Relaxed crystal structures

Mg3Ga2Se6 (C2), relaxed in r2SCAN:
{"group": "C2", "cell": {"a": 5.935, "b": 16.633, "c": 5.793, "beta": 90.04}, "sites": [["Ga", "2b", 0, 0.5, 0.5], ["Ga", "2a", 0, 0.6598, 0], ["Mg", "2b", 0, 0.1603, 0.5], ["Mg", "2a", 0, 0.3446, 0], ["Mg", "2b", 0, 0.8384, 0.5], ["Se", "4c", 0.2597, 0.0772, 0.2363], ["Se", "4c", 0.2572, 0.2471, 0.7667], ["Se", "4c", 0.2531, 0.4278, 0.2564]]}

Mg5Ga2Se8 (P2), relaxed in r2SCAN:
{"group": "P2", "cell": {"a": 5.952, "b": 11.272, "c": 5.811, "beta": 90.07}, "sites": [["Ga", "1d", 0.5, 0, 0.5], ["Ga", "1c", 0.5, 0.237, 0], ["Mg", "1b", 0, 0.2349, 0.5], ["Mg", "1a", 0, 0.5031, 0], ["Mg", "1d", 0.5, 0.5034, 0.5], ["Mg", "1c", 0.5, 0.7713, 0], ["Mg", "1b", 0, 0.7687, 0.5], ["Se", "2e", 0.2608, 0.1165, 0.2358], ["Se", "2e", 0.2576, 0.3659, 0.7609], ["Se", "2e", 0.2481, 0.6319, 0.2493], ["Se", "2e", 0.2455, 0.8999, 0.749]]}

Mg2HgAl2Se6 (C2), relaxed in r2SCAN:
{"group": "C2", "cell": {"a": 5.995, "b": 16.65, "c": 5.81, "beta": 90.24}, "sites": [["Al", "2b", 0, 0.5, 0.5], ["Al", "2a", 0, 0.663, 0], ["Hg", "2b", 0, 0.1547, 0.5], ["Mg", "2a", 0, 0.3455, 0], ["Mg", "2b", 0, 0.8396, 0.5], ["Se", "4c", 0.2713, 0.0753, 0.2278], ["Se", "4c", 0.2648, 0.2497, 0.7742], ["Se", "4c", 0.2482, 0.4284, 0.2616]]}

Mg3HgAl4Se10 (C2), relaxed in r2SCAN:
{"group": "C2", "cell": {"a": 5.808, "b": 27.497, "c": 5.863, "beta": 89.91}, "sites": [["Al", "2a", 0, 0.79, 0], ["Al", "2b", 0, 0.5004, 0.5], ["Al", "2b", 0, 0.0973, 0.5], ["Al", "2a", 0, 0.1935, 0], ["Mg", "2a", 0, 0.3943, 0], ["Mg", "2a", 0, 0.5976, 0], ["Mg", "2b", 0, 0.2884, 0.5], ["Hg", "2b", 0, 0.913, 0.5], ["Se", "4c", 0.2399, 0.0468, 0.267], ["Se", "4c", 0.7665, 0.149, 0.2622], ["Se", "4c", 0.7348, 0.2385, 0.7654], ["Se", "4c", 0.2688, 0.3406, 0.7563], ["Se", "4c", 0.7751, 0.4566, 0.7716]]}

Mg4HgAl2Se8 (P2), relaxed in r2SCAN:
{"group": "P2", "cell": {"a": 5.972, "b": 11.298, "c": 5.832, "beta": 90.03}, "sites": [["Al", "1d", 0.5, 0, 0.5], ["Al", "1c", 0.5, 0.2342, 0], ["Mg", "1b", 0, 0.2288, 0.5], ["Mg", "1a", 0, 0.497, 0], ["Mg", "1d", 0.5, 0.4953, 0.5], ["Hg", "1c", 0.5, 0.7766, 0], ["Mg", "1b", 0, 0.7603, 0.5], ["Se", "2e", 0.2676, 0.1146, 0.2379], ["Se", "2e", 0.2585, 0.3584, 0.7644], ["Se", "2e", 0.2437, 0.622, 0.2562], ["Se", "2e", 0.2364, 0.9025, 0.7365]]}

Mg9HgAl4Se16 (C2), relaxed in r2SCAN:
{"group": "C2", "cell": {"a": 8.331, "b": 22.503, "c": 8.346, "beta": 91.38}, "sites": [["Hg", "2a", 0, 0.3912, 0], ["Mg", "2b", 0, 0.3803, 0.5], ["Mg", "2a", 0, 0.8793, 0], ["Mg", "2b", 0, 0.8851, 0.5], ["Mg", "2a", 0, 0.1151, 0], ["Mg", "2b", 0, 0.6136, 0.5], ["Mg", "4c", 0.2507, 0.2466, 0.7502], ["Mg", "4c", 0.2505, 0.2513, 0.2503], ["Al", "2b", 0, 0.1183, 0.5], ["Al", "2a", 0, 0.6167, 0], ["Al", "4c", 0.2477, -0.0005, 0.7489], ["Se", "4c", 0.002, 0.0583, 0.7346], ["Se", "4c", 0.5038, 0.0566, 0.2352], ["Se", "4c", 0.2624, 0.1799, 0.0056], ["Se", "4c", 0.7594, 0.1799, 0.505], ["Se", "4c", 0.0044, 0.3117, 0.7496], ["Se", "4c", 0.5046, 0.3134, 0.2547], ["Se", "4c", 0.2665, 0.4521, -0.0015], ["Se", "4c", 0.7549, 0.4474, 0.5045]]}

Mg9HgAl4Se16 (C2), relaxed in r2SCAN:
{"group": "C2", "cell": {"a": 13.261, "b": 5.759, "c": 20.701, "beta": 99.68}, "sites": [["Hg", "2a", 0, 0.0015, 0], ["Al", "4c", 0.8074, 0.5039, 0.0577], ["Al", "4c", 0.4206, 0.4996, 0.1754], ["Mg", "4c", 0.2281, 0.0058, 0.2348], ["Mg", "4c", 0.0462, 0.5076, 0.2979], ["Mg", "4c", 0.8649, -0.0073, 0.369], ["Mg", "4c", 0.681, 0.4982, 0.4331], ["Mg", "2b", 0, 0.4952, 0.5], ["Se", "4c", 0.1658, 0.7349, 0.0355], ["Se", "4c", 0.9596, 0.2801, 0.0966], ["Se", "4c", 0.7703, 0.764, 0.1419], ["Se", "4c", 0.5678, 0.2663, 0.2017], ["Se", "4c", 0.387, 0.7368, 0.2674], ["Se", "4c", 0.2046, 0.2508, 0.3346], ["Se", "4c", 0.0231, 0.7404, 0.4006], ["Se", "4c", 0.8405, 0.2454, 0.4667]]}

Mg9HgAl4Se16 (P-3m1), relaxed in r2SCAN:
{"group": "P-3m1", "cell": {"a": 3.889, "c": 51.76}, "sites": [["Hg", "1a", 0, 0, 0], ["Mg", "1b", 0, 0, 0.5], ["Mg", "2d", "1/3", "2/3", 0.9362], ["Mg", "2d", "1/3", "2/3", 0.1249], ["Mg", "2d", "1/3", "2/3", 0.4392], ["Mg", "2d", "1/3", "2/3", 0.6219], ["Al", "2d", "1/3", "2/3", 0.8035], ["Al", "2d", "1/3", "2/3", 0.3066], ["Se", "2d", "1/3", "2/3", 0.0339], ["Se", "2c", 0, 0, 0.0942], ["Se", "2d", "1/3", "2/3", 0.8477], ["Se", "2d", "1/3", "2/3", 0.2167], ["Se", "2d", "1/3", "2/3", 0.5304], ["Se", "2c", 0, 0, 0.4089], ["Se", "2d", "1/3", "2/3", 0.3508], ["Se", "2d", "1/3", "2/3", 0.7136]]}
